Relaxed structures: amorphous As50.5Se49.5

A learned potential made each cell by melting and quenching, and set its density. DFT then relaxed only the atoms.

A cell of the glass (As40Se39), relaxed in r2SCAN-D3:
79
Lattice="13.2903 0 0 0 13.2903 0 0 0 13.2903" pbc="T T T"
Se 10.726 5.617 0.016
As 12.668 13.07 0.131
Se 1.541 2.678 0.158
As 7.543 2.827 0.236
Se 3.413 5.537 0.207
As 10.876 3.211 0.499
Se 10.701 9.552 0.688
As 3.029 3.714 1.723
As 9.645 11.502 1.674
As 0.491 1.33 1.813
As 11.907 6.712 1.829
Se 9.058 3.093 2.093
Se 7.405 10.839 2.177
Se 2.335 13.158 2.47
Se 12.573 4.597 2.852
Se 12.721 11.1 2.995
As 1.593 5.188 3.261
Se 5.668 1.216 3.471
Se 10.187 7.169 3.518
Se 3.346 10.201 3.624
As 10.495 11.062 3.957
As 6.488 3.357 4.09
Se 4.844 5.087 4.083
As 3.342 1.315 4.157
Se 10.077 0.086 4.479
As 3.1 7.973 4.556
As 0.314 12.371 4.831
Se 0.83 8.014 5.012
As 11.439 5.928 5.139
Se 1.405 3.894 5.279
Se 9.811 4.13 5.443
As 2.225 10.992 5.578
Se 3.451 12.99 5.99
As 6.474 8.587 6.116
As 3.418 4.884 6.163
As 6.465 3.647 6.574
Se 12.23 11.354 6.627
As 12.282 1.798 6.797
Se 4.225 8.311 6.825
Se 6.969 10.871 6.753
As 10.646 13.139 6.839
Se 11.135 7.83 6.942
Se 4.274 2.802 6.985
Se 7.939 1.966 7.446
As 7.506 6.891 7.674
As 9.364 3.957 7.811
As 12.993 6.695 8.151
Se 0.679 0.904 8.254
Se 1.233 8.54 8.279
As 5.274 0.236 8.599
Se 11.39 3.061 8.655
As 9.363 8.134 8.711
As 5.992 11.141 8.936
Se 2.588 11.248 9.525
As 5.933 6.535 9.584
Se 8.224 11.54 9.757
As 12.428 13.14 9.775
Se 2.051 5.361 9.867
As 2.715 7.685 10.01
As 3.344 0.141 10.208
Se 9.973 6.329 10.15
As 12.201 7.256 10.458
As 6.43 1.164 10.594
Se 5.176 3.233 10.556
As 0.466 11.132 10.646
As 7.133 4.616 10.692
Se 6.112 8.333 11.143
As 0.087 5.203 11.279
Se 12.662 1.394 11.586
As 9.836 9.985 11.719
Se 9.435 2.468 12.019
Se 4.935 13.196 12.025
Se 1.795 8.349 12.186
As 8.345 11.946 12.163
As 8.07 8.411 12.575
Se 1.351 11.929 12.729
Se 7.042 5.168 13.028
As 1.156 6.344 13.245
As 6.663 10.425 13.215

A cell of the glass (As40Se39), relaxed in r2SCAN-D3:
79
Lattice="13.2903 0 0 0 13.2903 0 0 0 13.2903" pbc="T T T"
As 8.463 7.32 0.398
Se 10.651 12.996 0.431
Se 3.702 0.085 0.926
As 12.309 1.415 0.879
Se 7.582 1.671 0.905
As 10.281 4.16 1.183
As 3.789 2.427 1.304
As 12.159 5.791 1.316
Se 2.112 10.07 1.288
As 6.117 3.473 1.536
Se 5.461 8.074 1.48
Se 0.618 4.214 1.868
As 3.086 7.907 1.906
Se 8.581 5.606 2.089
As 5.169 11.793 2.075
As 9.749 10.522 2.569
As 9.609 12.999 2.596
Se 0.141 0.211 2.658
Se 10.666 2.958 3.259
As 3.085 11.044 3.261
Se 3.007 2.633 3.58
Se 7.697 9.817 3.617
Se 6.769 3.137 3.85
As 11.722 6.042 3.753
Se 5.992 13.203 3.829
Se 0.271 7.568 3.866
As 12.844 3.818 3.989
As 3.503 4.973 4.01
Se 3.616 8.808 4.102
Se 11.541 10.618 4.187
As 11.59 13.032 4.16
As 6.507 11.255 5.148
As 5.501 4.452 5.382
As 8.697 5.946 5.418
Se 6.402 6.696 5.375
As 2.027 13.249 5.508
Se 2.144 4.991 5.989
Se 9.57 8.129 6.022
As 0.996 7.154 6.1
Se 0.659 11.388 6.236
As 8.558 12.104 6.319
Se 8.232 1.188 6.615
Se 0.634 1.513 6.805
As 4.542 1.722 6.807
Se 12.478 5.741 6.914
Se 3.704 12.818 7.206
As 6.684 9.258 7.509
Se 9.233 5.003 7.643
As 10.583 6.984 7.889
Se 4.28 9.392 7.994
As 6.475 1.19 8.238
As 11.211 12.57 8.238
As 0.39 12.834 8.183
Se 7.88 11.163 8.456
As 4.575 7.057 8.588
Se 3.845 3.109 8.701
Se 11.394 10.198 8.722
As 0.459 9.386 9.018
As 6.172 3.521 9.144
As 6.934 7.524 9.32
As 1.563 5.733 9.822
Se 11.537 2.444 10.205
As 12.959 7.319 10.225
As 10.998 0.135 10.629
Se 8.583 0.482 10.683
As 0.624 2.308 10.681
Se 3.518 6.768 10.768
As 10.208 8.433 11.093
Se 1.235 10.306 11.086
As 6.271 8.882 11.279
Se 5.971 2.655 11.389
Se 0.915 4.473 11.768
Se 9.466 6.195 11.831
Se 8.379 9.906 11.821
As 8.273 2.515 11.994
As 0.417 8.412 12.335
Se 0.705 0.767 12.494
As 6.188 6.876 12.82
Se 11.51 9.197 12.97

A cell of the glass (As40Se39), relaxed in r2SCAN-D3:
79
Lattice="13.2903 0 0 0 13.2903 0 0 0 13.2903" pbc="T T T"
Se 7.929 12.426 0.052
As 13.171 9.534 0.357
Se 4.181 5.058 0.539
As 1.505 6.562 0.767
Se 2.949 9.775 1.3
As 5.421 7.882 1.36
As 1.18 11.458 1.421
As 8.041 4.606 1.482
Se 9.248 6.791 1.532
As 5.004 1.523 1.581
Se 12.734 7.674 1.748
Se 4.558 12.494 1.686
Se 1.977 3.281 1.966
As 13.062 2.235 2.148
Se 7.363 1.587 2.201
Se 10.799 10.37 2.27
Se 6.854 9.544 2.382
Se 11.704 4.226 2.467
As 5.541 5.999 3.024
As 10.684 12.668 2.994
Se 0.882 11.035 3.727
Se 3.524 6.871 4.064
As 13.12 5.147 4.281
Se 8.802 12.015 4.326
As 6.686 2.453 4.376
As 9.892 9.847 4.454
Se 7.183 6.79 4.636
As 4.084 9.134 4.612
As 6.594 9.07 4.712
As 12.495 12.466 4.797
Se 5.612 0.408 5.042
Se 11.621 6.86 5.035
Se 8.875 2.118 5.406
As 11.992 3.494 5.738
Se 11.641 10.592 5.968
Se 1.795 2.274 6.057
As 10.24 5.238 6.226
As 2.97 4.284 6.942
Se 3.498 9.047 6.977
Se 1.216 5.894 7.103
As 8.549 0.628 7.266
As 6.018 0.675 7.39
As 3.512 11.44 7.363
Se 4.916 6.421 7.65
As 13.069 4.093 7.877
Se 5.885 11.603 7.864
Se 11.793 0.95 8.047
As 6.192 4.413 7.983
As 2.507 1.129 8.065
Se 11.083 5.285 8.495
Se 0.392 11.427 8.856
Se 8.515 2.174 9.147
As 6.412 7.698 9.086
As 2.729 3.335 9.241
Se 7.761 5.681 9.315
As 0.452 0.5 9.397
As 2.589 10.779 9.602
Se 5.002 3.552 9.908
As 10.742 1.957 10.014
Se 8.593 10.203 10.373
Se 12.107 8.044 10.456
As 8.359 12.533 10.969
Se 5.127 7.816 11.141
Se 2.82 12.671 11.117
As 9.906 7.194 11.151
As 5.22 13.034 11.308
Se 10.564 0.037 11.5
As 11.776 10.058 11.657
Se 0.735 5.295 12.184
As 9.491 9.289 12.416
Se 5.139 1.804 12.491
As 6.913 7.285 12.722
As 1.959 8.585 12.694
As 1.811 3.201 12.851
As 6.366 4.85 12.875
Se 9.471 3.801 12.994
Se 13.011 1.866 13.077
As 10.757 5.895 13.17
As 5.715 11.445 13.154

A cell of the glass (As40Se40), relaxed in r2SCAN-D3:
80
Lattice="13.352 0 0 0 13.352 0 0 0 13.352" pbc="T T T"
As 2.719 11.276 0.211
Se 7.007 2.263 0.364
As 11.791 6.877 0.538
Se 4.307 9.423 0.491
As 9.466 9.575 0.537
Se 11.833 9.309 0.803
Se 10.934 1.694 0.944
Se 9.234 11.926 1.027
Se 0.416 13.223 1.475
As 4.416 12.405 1.677
Se 3.757 1.366 1.983
Se 0.964 3.444 2.135
As 2.876 8.338 2.07
Se 4.02 6.231 2.174
As 1.191 11.033 2.216
As 8.99 8.364 2.702
As 1.588 1.303 3.06
Se 0.095 6.729 3.108
As 8.574 1.977 3.414
Se 10.764 4.514 3.387
Se 7.287 5.293 3.397
Se 7.344 9.915 3.455
As 3.102 11.67 3.698
As 13.114 4.478 3.973
Se 11.404 11.12 4.039
Se 7.932 13.143 4.047
As 6.49 3.122 4.085
Se 3.708 9.379 4.09
As 5.347 6.476 4.172
Se 11.954 1.262 4.56
As 10.406 9.056 4.6
As 10.222 2.842 5.059
As 12.311 7.471 5.146
As 4.093 4.594 5.187
Se 2.247 6.135 5.633
As 6.821 9.281 5.744
Se 0.534 9.138 5.799
Se 5.611 11.33 6.095
Se 0.813 12.499 6.147
As 12.323 10.939 6.257
As 7.287 13.01 6.384
As 6.88 3.138 6.543
Se 5.43 1.182 6.577
Se 8.976 5.832 6.61
Se 1.602 2.41 6.737
As 12.926 1.098 6.779
Se 8.807 9.677 7.123
Se 5.231 4.705 7.296
As 10.781 4.79 7.769
Se 1.975 5.983 7.93
Se 4.205 8.633 8.18
As 0.717 3.925 8.403
As 9.505 2.753 8.588
As 9.145 6.194 8.977
Se 12.486 8.211 9.08
Se 7.525 10.198 9.101
As 6.316 8.124 9.211
Se 1.559 10.519 9.516
As 3.345 12.184 9.504
Se 11.372 11.852 9.569
Se 7.998 4.207 9.825
As 2.475 3.474 10.136
Se 6.066 1.109 10.208
Se 11.202 2.139 10.199
As 12.623 6.319 10.568
As 4.34 8.809 10.574
As 11.472 9.734 10.679
Se 3.015 5.763 10.815
Se 4.983 11.101 10.96
As 13.27 11.424 11.014
Se 2.408 0.335 11.13
As 9.485 0.834 11.31
As 4.346 1.72 11.719
Se 10.569 6.495 11.794
Se 1.049 3.232 12.074
As 6.23 0.308 12.509
As 0.509 7.194 12.544
As 9.235 2.754 12.876
As 2.009 5.275 12.97
As 10.938 13.027 13.017

A cell of the glass (As40Se39), relaxed in r2SCAN-D3:
79
Lattice="13.2903 0 0 0 13.2903 0 0 0 13.2903" pbc="T T T"
Se 12.753 1.757 0.063
As 5.037 12.977 0.086
Se 4.592 7.519 0.173
Se 10.738 11.752 0.288
Se 0.849 7.079 0.36
Se 5.375 1.947 0.623
As 0.035 3.928 0.942
Se 11.215 5.122 1.077
As 7.13 12.105 1.114
As 3.132 2.864 1.19
Se 8.988 2.208 1.308
Se 10.316 8.432 1.714
As 4.857 9.27 1.827
As 9.644 10.675 2.185
Se 7.072 6.429 2.335
As 2.421 9.427 2.301
Se 2.021 11.76 2.416
Se 3.903 4.455 2.641
As 4.119 12.679 3.152
Se 8.87 3.318 3.389
As 9.04 7.286 3.46
As 5.649 7.798 3.704
As 6.562 2.716 3.83
Se 0.215 2.865 3.921
As 1.166 5.084 3.997
Se 11.234 10.864 3.974
As 7.636 9.252 4.166
As 2.428 8.596 4.706
Se 3.417 1.015 4.832
Se 0.03 8.466 4.808
Se 7.186 0.571 4.925
As 10.734 13.053 4.942
As 4.793 11.098 4.993
Se 13.089 13.095 5.404
As 12.865 6.265 5.615
Se 6.175 4.22 5.651
Se 2.796 4.886 5.744
Se 2.539 10.738 5.772
As 5.169 0.02 6.171
As 0.074 2.082 6.205
Se 11.035 2.68 6.372
Se 7.708 9.158 6.586
As 9.938 8.389 6.981
Se 9.752 12.319 7.048
As 1.417 6.229 7.23
As 7.892 3.857 7.298
As 11.281 10.534 7.411
As 11.46 5.092 8.381
Se 7.445 5.87 8.5
As 6.573 2.235 8.619
Se 0.453 4.464 8.601
As 10.492 2.705 8.739
As 3.702 10.814 8.702
Se 2.365 0.592 8.771
As 3.929 8.349 8.773
As 1.36 11.668 8.932
Se 4.627 3.535 8.986
As 9.663 8.26 9.496
Se 11.821 0.957 9.759
Se 10.913 10.334 9.806
As 5.597 5.458 9.988
Se 5.898 8.945 10.029
Se 11.53 6.82 10.066
Se 2.353 7.438 10.386
Se 7.583 2.352 10.8
Se 5.77 12.72 10.949
As 4.449 10.616 11.024
As 0.032 2.275 11.069
As 7.964 11.485 11.138
As 2.066 0.829 11.173
Se 1.134 11.877 11.336
As 6.577 4.245 11.946
As 0.809 5.131 12.21
Se 2.966 4.07 12.273
Se 8.516 5.604 12.361
As 2.53 8.463 12.594
As 8.879 13.102 12.85
As 9.965 3.752 12.895
Se 7.251 10.146 12.995

A cell of the glass (As40Se39), relaxed in r2SCAN-D3:
79
Lattice="13.2903 0 0 0 13.2903 0 0 0 13.2903" pbc="T T T"
Se 4.968 5.422 0.002
As 0.254 2.642 0.268
Se 9.386 2.237 0.567
As 6.178 8.559 0.601
Se 9.951 11.868 0.605
Se 2.383 3.366 1.028
As 11.383 6.387 1.183
Se 3.903 8.449 1.289
As 0.36 7.521 1.534
Se 0.283 0.735 1.708
Se 6.463 10.601 1.917
As 8.004 0.912 2.024
As 7.28 6.716 2.031
Se 6.534 2.769 2.501
As 4.144 10.51 2.577
As 11.715 4.495 2.743
Se 12.125 9.004 2.72
Se 8.814 8.319 2.929
Se 1.515 6.404 3.287
Se 5.754 6.319 3.855
Se 9.379 0.939 4.034
As 9.523 4.808 4.01
Se 12.113 11.851 4.263
As 0.25 9.938 4.435
Se 5.974 12.95 4.467
As 12.907 5.637 4.575
As 6.282 2.045 4.804
Se 3.926 2.546 4.827
Se 9.66 7.085 4.765
Se 4.129 9.641 4.833
As 8.258 12.201 4.777
As 6.211 8.436 4.876
Se 0.523 3.478 5.222
As 0.036 0.067 5.718
Se 2.091 12.138 5.83
As 11.679 2.537 5.961
Se 10.247 4.427 6.316
Se 12.59 9.005 6.458
Se 6.094 7.536 7.098
Se 8.578 12.486 7.148
As 3.411 2.304 7.166
As 1.446 8.202 7.151
As 9.148 10.159 7.254
Se 12.412 13.017 7.937
Se 4.682 0.408 7.969
Se 4.86 3.998 8.047
Se 0.847 6.047 8.011
As 6.848 9.548 8.152
As 2.577 12.59 8.202
As 12.393 2.104 8.381
Se 3.531 10.483 8.816
As 1.321 9.577 9.273
As 2.751 6.345 9.431
As 10.18 9.652 9.479
Se 10.334 2.48 9.608
As 8.802 6.43 9.776
As 7.134 8.255 10.238
As 9.456 0.353 10.34
As 4.602 3.266 10.352
Se 7.302 1.326 10.646
Se 11.759 11.153 10.59
As 2.343 4.27 10.726
As 10.908 7.159 10.948
As 5.634 5.451 11.001
Se 1.8 8.003 10.965
As 8.49 10.031 11.168
Se 5.496 11.387 11.33
As 3.531 12.797 11.456
Se 0.929 1.309 11.568
Se 7.93 5.04 11.569
Se 11.428 5.201 12.379
As 6.696 13.139 12.485
As 10.589 0.546 12.638
As 9.765 8.575 12.694
Se 2.226 11.315 12.828
As 11.553 10.332 12.878
As 0.27 12.714 12.923
As 2.565 5.343 12.963
Se 4.637 0.934 13.098
